Relaxed structures from a DFT study of the step O-HfCl3* + H2S → O-HfCl2(SH)* + HCl (earlier: HfCl4 binds at O-H and loses Cl as HCl) on α-cristobalite SiO2(101) with 4.9 single silanols per nm²

They can include metastable forms, forms that only their symmetry keeps from distorting, and reference structures, such as a clean host or a free molecule. Many lattices were held, and may come from another functional. Learned potentials proposed many of the starting structures, and made any amorphous part.

A slab (2 Cl, 16 H, 1 Hf, 64 O, 1 S and 32 Si atoms), relaxed in r2SCAN+rVV10 with the first 40 atoms held:
116
Lattice="12.8567 0 0 -2.0524 12.6918 0 0 0 21" pbc="T T F"
H 7.08 2.814 4.75
H 3.353 5.987 4.75
H -0.375 9.16 4.75
H 8.755 12.333 4.75
H 1.73 0.184 5.224
H 10.859 3.357 5.224
H 7.132 6.53 5.224
H 3.405 9.703 5.224
O 5.86 1.102 6.082
Si 6.589 2.542 6.105
O 2.133 4.275 6.082
Si 2.862 5.715 6.105
O 11.262 7.448 6.082
Si -0.866 8.888 6.105
O 7.535 10.621 6.082
Si 8.264 12.061 6.105
O 9.267 0.518 6.524
O 5.539 3.691 6.524
O 1.812 6.864 6.524
O 10.941 10.037 6.524
Si 2.254 0.295 6.593
O 0 2.816 6.648
Si 11.383 3.467 6.593
O 9.129 5.989 6.648
Si 7.656 6.64 6.593
O 5.402 9.162 6.648
Si 3.929 9.813 6.593
O 1.675 12.335 6.648
O 2.383 1.84 7.04
O 11.512 5.013 7.04
O 7.785 8.186 7.04
O 4.058 11.358 7.04
Si 5.232 0.017 7.095
Si 1.505 3.19 7.095
Si 10.634 6.363 7.095
Si 6.907 9.536 7.095
O 7.806 2.577 7.164
O 4.078 5.75 7.164
O 0.351 8.923 7.164
O 9.481 12.096 7.164
Si 9.106 1.719 7.606
O 10.409 2.674 7.617
Si 5.378 4.895 7.606
O 6.683 5.847 7.616
Si 1.645 8.062 7.596
O 2.952 9.016 7.619
Si 10.784 11.238 7.604
O -0.774 12.198 7.613
O 5.23 0.655 8.581
O 1.527 3.839 8.566
O 10.646 7.005 8.573
O 6.957 10.167 8.579
O 8.913 1.151 9.112
O 5.185 4.355 9.118
O 1.402 7.454 9.071
O 10.625 10.659 9.103
Si 4.562 0.419 10.03
O 0.061 2.169 9.969
Si 0.846 3.587 10.001
O 9.224 5.328 10.004
Si 9.991 6.758 10.024
O 5.496 8.479 9.957
Si 6.303 9.882 10.02
O 1.732 11.691 10.015
O -0.18 4.789 10.33
O 5.263 11.087 10.345
O 3.574 1.631 10.409
O 8.966 7.958 10.368
Si 9.401 1.352 10.647
Si 1.91 7.648 10.591
Si 11.089 10.881 10.642
Si 5.657 4.554 10.657
O 3.386 7.011 10.757
O 10.872 0.748 10.888
O 7.13 3.938 10.882
O 2.059 9.215 10.946
O -0.305 10.258 10.928
O -1.645 12.453 10.996
O 5.761 0.404 11.132
Si 12.424 1.131 11.121
O 9.483 2.909 11.055
O 2.004 3.613 11.124
Si 8.676 4.307 11.145
O 5.763 6.111 11.092
O 11.163 6.787 11.137
Si 4.897 7.474 11.079
Si 1.256 10.605 11.129
O 7.429 9.898 11.173
Si 5.032 12.239 11.438
Si 3.327 2.782 11.539
Si -0.395 5.897 11.496
Si 8.788 9.075 11.54
O 8.35 0.529 11.59
O 4.613 3.762 11.601
O 0.893 6.877 11.583
O 10.011 10.13 11.574
O 5.033 8.332 12.457
O -0.206 1.826 12.576
O 8.859 5.001 12.605
O 1.653 11.203 12.578
O -0.75 5.167 12.905
O 4.667 11.461 12.878
H 0.674 1.731 12.967
O 2.963 2.149 12.979
H 9.76 5.035 12.956
H 8.426 7.465 13.047
O 8.679 8.392 12.995
H 5.078 10.583 12.98
H -0.38 4.292 13.066
H 4.611 8.052 13.276
H 3.7 1.871 13.563
H 6.46 1.307 13.759
Hf 2.71 11.513 14.16
S 5.487 1.134 14.668
Cl 3.712 9.579 15.087
Cl 0.994 11.784 15.702

A slab (2 Cl, 16 H, 1 Hf, 64 O, 1 S and 32 Si atoms), relaxed in rev-vdW-DF2 with the first 40 atoms held:
116
Lattice="12.8567 0 0 -2.0524 12.6918 0 0 0 21" pbc="T T F"
H 7.08 2.814 4.75
H 3.353 5.987 4.75
H -0.375 9.16 4.75
H 8.755 12.333 4.75
H 1.73 0.184 5.224
H 10.859 3.357 5.224
H 7.132 6.53 5.224
H 3.405 9.703 5.224
O 5.86 1.102 6.082
Si 6.589 2.542 6.105
O 2.133 4.275 6.082
Si 2.862 5.715 6.105
O 11.262 7.448 6.082
Si -0.866 8.888 6.105
O 7.535 10.621 6.082
Si 8.264 12.061 6.105
O 9.267 0.518 6.524
O 5.539 3.691 6.524
O 1.812 6.864 6.524
O 10.941 10.037 6.524
Si 2.254 0.295 6.593
O 0 2.816 6.648
Si 11.383 3.467 6.593
O 9.129 5.989 6.648
Si 7.656 6.64 6.593
O 5.402 9.162 6.648
Si 3.929 9.813 6.593
O 1.675 12.335 6.648
O 2.383 1.84 7.04
O 11.512 5.013 7.04
O 7.785 8.186 7.04
O 4.058 11.358 7.04
Si 5.232 0.017 7.095
Si 1.505 3.19 7.095
Si 10.634 6.363 7.095
Si 6.907 9.536 7.095
O 7.806 2.577 7.164
O 4.078 5.75 7.164
O 0.351 8.923 7.164
O 9.481 12.096 7.164
Si 9.107 1.715 7.628
O 10.418 2.675 7.649
Si 5.379 4.89 7.628
O 6.692 5.848 7.647
Si 1.646 8.057 7.618
O 2.961 9.017 7.65
Si 10.784 11.233 7.626
O -0.764 12.197 7.646
O 5.233 0.662 8.596
O 1.531 3.848 8.579
O 10.65 7.017 8.584
O 6.962 10.177 8.591
O 8.903 1.134 9.142
O 5.174 4.336 9.147
O 1.387 7.435 9.099
O 10.602 10.644 9.131
O 0.069 2.147 9.99
Si 0.84 3.586 10.021
O 9.228 5.311 10.02
Si 9.986 6.762 10.042
O 5.501 8.464 9.976
Si 6.298 9.886 10.039
O 1.738 11.671 10.037
Si 4.556 0.419 10.053
O -0.213 4.783 10.345
O 3.542 1.628 10.428
O 8.937 7.957 10.386
O 5.233 11.089 10.356
Si 1.923 7.618 10.626
Si 9.415 1.327 10.685
Si 5.671 4.528 10.695
Si 11.097 10.853 10.677
O 3.401 6.95 10.774
O 10.889 0.69 10.917
O 7.145 3.881 10.908
O -0.294 10.188 10.931
O 2.108 9.192 10.991
O -1.594 12.43 11.047
O 9.535 2.892 11.103
O 5.809 6.094 11.139
Si 4.912 7.452 11.113
O 5.751 0.427 11.179
Si 12.444 1.106 11.163
O 1.996 3.64 11.163
Si 8.694 4.287 11.182
O 11.157 6.813 11.174
O 7.418 9.925 11.216
Si 1.267 10.576 11.161
Si -0.411 5.888 11.535
Si 5.019 12.232 11.481
O 8.357 0.515 11.648
Si 3.313 2.777 11.582
O 0.903 6.854 11.642
Si 8.771 9.067 11.585
O 10.017 10.113 11.635
O 4.622 3.745 11.661
O 5.029 8.326 12.499
O -0.2 1.818 12.627
O 1.631 11.181 12.629
O 8.867 4.997 12.652
O -0.794 5.142 12.946
O 4.65 11.435 12.924
H 0.694 1.729 13.02
O 2.928 2.134 13.027
H 9.779 5.014 13.01
O 8.636 8.366 13.044
H 5.055 10.539 13.004
H -0.428 4.251 13.098
H 8.441 7.412 13.078
H 4.618 8.025 13.329
H 3.67 1.843 13.62
H 6.417 1.289 13.84
Hf 2.68 11.47 14.233
S 5.431 1.105 14.753
Cl 3.715 9.545 15.162
Cl 0.955 11.718 15.777

A slab (2 Cl, 16 H, 1 Hf, 64 O, 1 S and 32 Si atoms), relaxed in PBEsol with the first 40 atoms held:
116
Lattice="12.8567 0 0 -2.0524 12.6918 0 0 0 21" pbc="T T F"
H 7.08 2.814 4.75
H 3.353 5.987 4.75
H -0.375 9.16 4.75
H 8.755 12.333 4.75
H 1.73 0.184 5.224
H 10.859 3.357 5.224
H 7.132 6.53 5.224
H 3.405 9.703 5.224
O 5.86 1.102 6.082
Si 6.589 2.542 6.105
O 2.133 4.275 6.082
Si 2.862 5.715 6.105
O 11.262 7.448 6.082
Si -0.866 8.888 6.105
O 7.535 10.621 6.082
Si 8.264 12.061 6.105
O 9.267 0.518 6.524
O 5.539 3.691 6.524
O 1.812 6.864 6.524
O 10.941 10.037 6.524
Si 2.254 0.295 6.593
O 0 2.816 6.648
Si 11.383 3.467 6.593
O 9.129 5.989 6.648
Si 7.656 6.64 6.593
O 5.402 9.162 6.648
Si 3.929 9.813 6.593
O 1.675 12.335 6.648
O 2.383 1.84 7.04
O 11.512 5.013 7.04
O 7.785 8.186 7.04
O 4.058 11.358 7.04
Si 5.232 0.017 7.095
Si 1.505 3.19 7.095
Si 10.634 6.363 7.095
Si 6.907 9.536 7.095
O 7.806 2.577 7.164
O 4.078 5.75 7.164
O 0.351 8.923 7.164
O 9.481 12.096 7.164
Si 9.109 1.717 7.624
O 10.416 2.675 7.637
Si 5.381 4.895 7.626
O 6.691 5.849 7.634
Si 1.647 8.059 7.612
O 2.958 9.017 7.639
Si 10.785 11.236 7.62
O -0.765 12.197 7.634
O 5.223 0.64 8.6
O 1.533 3.839 8.577
O 10.655 7.006 8.582
O 6.961 10.162 8.593
O 8.922 1.158 9.147
O 1.389 7.45 9.094
O 10.61 10.673 9.133
O 5.197 4.38 9.16
O 0.064 2.148 9.982
Si 0.84 3.579 10.013
O 9.206 5.321 10.006
Si 9.982 6.756 10.032
O 5.468 8.479 9.972
Si 6.296 9.879 10.039
Si 4.558 0.418 10.063
O 1.715 11.689 10.077
O -0.209 4.777 10.326
O 3.572 1.645 10.433
O 8.951 7.963 10.363
O 5.256 11.097 10.353
Si 1.886 7.635 10.63
Si 9.394 1.362 10.698
Si 5.647 4.587 10.718
Si 11.065 10.883 10.687
O 3.366 6.995 10.808
O 10.871 0.764 10.976
O 7.121 3.971 10.984
O 2.042 9.204 11.004
O -0.329 10.239 10.974
O 9.473 2.922 11.121
Si 4.87 7.506 11.134
O -1.649 12.452 11.077
O 5.758 0.418 11.176
Si 12.433 1.149 11.183
O 1.991 3.633 11.153
Si 8.681 4.338 11.203
O 5.752 6.144 11.182
O 11.145 6.793 11.166
O 7.408 9.892 11.216
Si 1.234 10.598 11.194
Si -0.424 5.869 11.517
Si 5.025 12.229 11.479
O 8.346 0.528 11.646
Si 3.314 2.788 11.578
O 0.873 6.849 11.631
Si 8.768 9.049 11.573
O 9.987 10.122 11.623
O 4.599 3.78 11.658
O 4.988 8.425 12.486
O -0.158 1.89 12.621
O 8.941 5.068 12.646
O 1.621 11.172 12.665
O -0.816 5.104 12.912
H 9.879 5.065 12.943
H 4.999 10.483 12.924
O 4.655 11.414 12.908
H 0.764 1.831 12.961
O 2.918 2.151 13.018
H -0.491 4.187 13.016
H 8.572 7.349 13.023
O 8.638 8.323 13.015
H 4.562 8.18 13.331
H 3.654 1.813 13.603
H 6.323 1.306 13.75
Hf 2.719 11.446 14.222
S 5.381 1.098 14.705
Cl 3.765 9.516 15.117
Cl 1.079 11.653 15.842
